Relaxed structures: Fm-3m Yb(100) on I-4 Ti3Ge(100)

4 cells of Yb(100) on 1 of Ti3Ge(100), with [001] along [001]; the film is strained by −4.1% and −4.8% in the plane and +7.2% along its normal. The learned potential PET-MAD placed the film on the substrate, for up to three pairs of terminations. DFT then relaxed up to 6 Å on each side of the interface, with the rest of the substrate held and the rest of the film rigid, and the same atoms of each slab alone.

The interface (Ge12Ti36Yb20), relaxed in r2SCAN+rVV10:
68
Lattice="5.1291 0 0 0 10.1844 0 0 0 43.2" pbc="T T F"
Ti 3.742 5.272 7.47
Ge 1.17 5.41 7.715
Ti 5.1 7.781 7.846
Ti 2.695 2.141 8.135
Ge 3.637 9.838 8.563
Ti 5.112 3.343 8.821
Ti 2.588 7.265 9.011
Ti 1.106 9.943 9.398
Ti 2.747 4.273 9.837
Ti 4.937 6.152 10.038
Ge 1.407 2.115 10.518
Ti 3.936 1.447 10.59
Ti 3.907 8.728 11.077
Ge 1.376 8.06 11.221
Ti 4.939 4 11.75
Ti 2.739 5.961 11.996
Ti 1.18 0.249 12.317
Ti 2.602 2.885 12.747
Ge 3.725 0.374 12.996
Ti 5.091 6.967 13.079
Ge 1.16 4.718 13.84
Ti 2.527 8.309 13.757
Ti 0.038 2.207 14.089
Ti 3.752 4.807 14.497
Ti 0.195 9.33 14.871
Ti 2.369 1.093 15.11
Ge 3.969 7.216 15.59
Ti 1.377 6.56 15.678
Ti 1.377 3.625 16.25
Ge 3.969 2.968 16.338
Ti 2.37 9.089 16.806
Ti 0.194 0.846 17.063
Ti 3.726 5.375 17.416
Ti 0.039 7.975 17.838
Ge 1.142 5.486 18.064
Ti 2.529 1.839 18.161
Ti 5.084 3.24 18.871
Ge 3.728 9.794 18.924
Ti 2.595 7.303 19.213
Ti 1.185 9.876 19.64
Ti 2.678 4.261 19.938
Ti 4.977 6.199 20.2
Ti 3.936 1.491 20.712
Ge 1.417 2.034 20.683
Ti 3.957 8.662 21.277
Ge 1.365 8.15 21.532
Ti 0.108 3.993 21.651
Ti 2.849 6.045 21.971
Yb 0.502 0.596 23.134
Yb 2.809 3.216 23.339
Yb 0.251 6.341 23.613
Yb 2.869 8.643 24.049
Yb 0.3 3.418 26.005
Yb 2.864 5.892 26.154
Yb 2.879 1.003 26.261
Yb 0.326 8.602 26.384
Yb 0.316 0.92 28.863
Yb 2.88 3.466 28.863
Yb 0.316 6.012 28.863
Yb 2.88 8.558 28.863
Yb 2.881 0.921 31.859
Yb 0.316 3.467 31.859
Yb 2.881 6.013 31.859
Yb 0.316 8.559 31.859
Yb 0.32 0.922 34.793
Yb 2.884 3.469 34.793
Yb 0.32 6.015 34.793
Yb 2.884 8.561 34.793

The strained slab of Fm-3m Yb(100) alone (Yb20), relaxed in r2SCAN+rVV10:
20
Lattice="5.1291 0 0 0 10.1844 0 0 0 25.6" pbc="T T F"
Yb 0.293 0.966 7.523
Yb 2.858 3.511 7.523
Yb 0.293 6.057 7.522
Yb 2.858 8.604 7.522
Yb 2.857 0.965 10.145
Yb 0.293 3.512 10.145
Yb 2.857 6.058 10.144
Yb 0.293 8.604 10.144
Yb 0.293 0.965 12.823
Yb 2.857 3.511 12.823
Yb 0.293 6.058 12.823
Yb 2.857 8.604 12.823
Yb 2.858 0.966 15.818
Yb 0.293 3.512 15.818
Yb 2.858 6.058 15.818
Yb 0.293 8.604 15.818
Yb 0.297 0.968 18.753
Yb 2.861 3.514 18.753
Yb 0.297 6.06 18.753
Yb 2.861 8.606 18.753

The interface (Ge12Ti36Yb20), relaxed in r2SCAN+rVV10:
68
Lattice="5.1291 0 0 0 10.1844 0 0 0 43.2" pbc="T T F"
Ge 3.887 2.988 7.293
Ti 1.266 3.464 7.43
Ti 2.197 9.28 8.1
Ti 5.127 0.922 8.357
Ti 3.764 5.325 8.525
Ge 1.182 5.601 8.84
Ti 5.084 7.938 8.987
Ti 2.499 1.835 9.233
Ti 5.113 3.283 9.899
Ge 3.662 9.783 10.069
Ti 2.595 7.296 10.211
Ti 1.129 9.914 10.66
Ti 2.734 4.289 10.947
Ti 4.942 6.16 11.171
Ge 1.415 2.163 11.731
Ti 3.957 1.49 11.822
Ti 3.939 8.691 12.404
Ge 1.399 8.039 12.473
Ti 4.934 3.999 12.945
Ti 2.76 5.946 13.185
Ti 1.188 0.285 13.559
Ti 2.602 2.885 13.967
Ge 3.725 0.374 14.215
Ti 5.091 6.967 14.298
Ti 2.527 8.309 14.977
Ge 1.16 4.718 15.06
Ti 0.038 2.207 15.309
Ti 3.752 4.807 15.716
Ti 0.195 9.33 16.09
Ti 2.369 1.093 16.33
Ge 3.972 7.226 16.796
Ti 1.382 6.572 16.863
Ti 1.396 3.615 17.469
Ge 3.986 2.954 17.559
Ti 2.382 9.081 18.085
Ti 0.2 0.82 18.32
Ti 3.682 5.408 18.645
Ti 0.05 7.959 19.059
Ge 1.1 5.507 19.224
Ti 2.541 1.837 19.39
Ti 5.02 3.296 20.076
Ge 3.771 9.688 20.281
Ti 2.491 7.313 20.501
Ti 1.226 9.875 20.804
Ti 2.575 4.286 21.04
Ti 4.746 6.032 21.253
Ti 3.866 1.471 21.849
Ge 1.329 2.122 21.787
Yb 4.458 8.73 23.163
Yb 4.702 3.771 23.594
Yb 2.049 6.361 23.57
Yb 1.898 0.834 24.165
Yb 4.587 6.236 26.28
Yb 4.541 1.041 26.413
Yb 2.031 3.695 26.376
Yb 2.012 8.602 26.465
Yb 2.013 1.069 29.037
Yb 4.577 3.615 29.037
Yb 2.013 6.161 29.037
Yb 4.577 8.707 29.037
Yb 4.578 1.07 32.032
Yb 2.014 3.616 32.032
Yb 4.578 6.162 32.032
Yb 2.014 8.708 32.032
Yb 2.017 1.072 34.967
Yb 4.582 3.618 34.967
Yb 2.017 6.164 34.967
Yb 4.582 8.71 34.967

The interface (Ge12Ti36Yb20), relaxed in r2SCAN+rVV10:
68
Lattice="5.1291 0 0 0 10.1844 0 0 0 43.2" pbc="T T F"
Ti 0.023 9.218 7.452
Ti 2.623 1.053 7.713
Ge 3.809 7.12 7.673
Ti 1.258 6.614 7.98
Ge 3.986 3.044 8.476
Ti 1.37 3.551 8.602
Ti 2.373 9.087 9.078
Ti 0.118 0.812 9.335
Ti 3.755 5.371 9.574
Ti 0 7.967 10.021
Ge 1.161 5.481 10.311
Ti 2.523 1.853 10.4
Ti 5.101 3.232 11.067
Ge 3.697 9.783 11.191
Ti 2.592 7.294 11.418
Ti 1.155 9.903 11.854
Ti 2.769 4.243 12.161
Ti 4.934 6.186 12.432
Ge 1.405 2.124 12.912
Ti 3.942 1.467 13.001
Ti 3.942 8.717 13.572
Ge 1.405 8.06 13.66
Ti 4.934 3.999 14.14
Ti 2.76 5.946 14.379
Ti 1.188 0.285 14.753
Ti 2.602 2.885 15.161
Ge 3.725 0.374 15.41
Ti 5.091 6.967 15.493
Ti 2.527 8.309 16.172
Ge 1.16 4.718 16.254
Ti 0.03 2.206 16.54
Ti 3.742 4.791 16.926
Ti 0.201 9.326 17.28
Ti 2.373 1.128 17.488
Ge 3.976 7.171 17.982
Ti 1.387 6.552 18.137
Ti 1.346 3.66 18.719
Ge 3.924 2.98 18.779
Ti 2.484 9.112 19.154
Ti 0.228 0.887 19.416
Ti 3.64 5.394 19.904
Ti 0.071 8.088 20.113
Ge 1.006 5.55 20.663
Ti 2.539 1.971 20.751
Ti 0.019 3.084 21.14
Ti 2.572 7.526 21.419
Ge 3.842 9.94 21.378
Ti 1.282 9.835 21.692
Yb 2.613 4.324 22.998
Yb 0.123 6.96 23.209
Yb 5.112 1.584 23.679
Yb 2.812 9.319 24.089
Yb 0.08 4.296 26.105
Yb 2.66 6.65 26.169
Yb 2.624 1.825 26.291
Yb 0.131 9.298 26.375
Yb 0.093 1.696 28.9
Yb 2.658 4.243 28.9
Yb 0.093 6.789 28.9
Yb 2.658 9.335 28.9
Yb 2.658 1.697 31.895
Yb 0.094 4.243 31.895
Yb 2.658 6.79 31.895
Yb 0.094 9.336 31.895
Yb 0.097 1.699 34.83
Yb 2.662 4.245 34.83
Yb 0.097 6.791 34.83
Yb 2.662 9.338 34.83
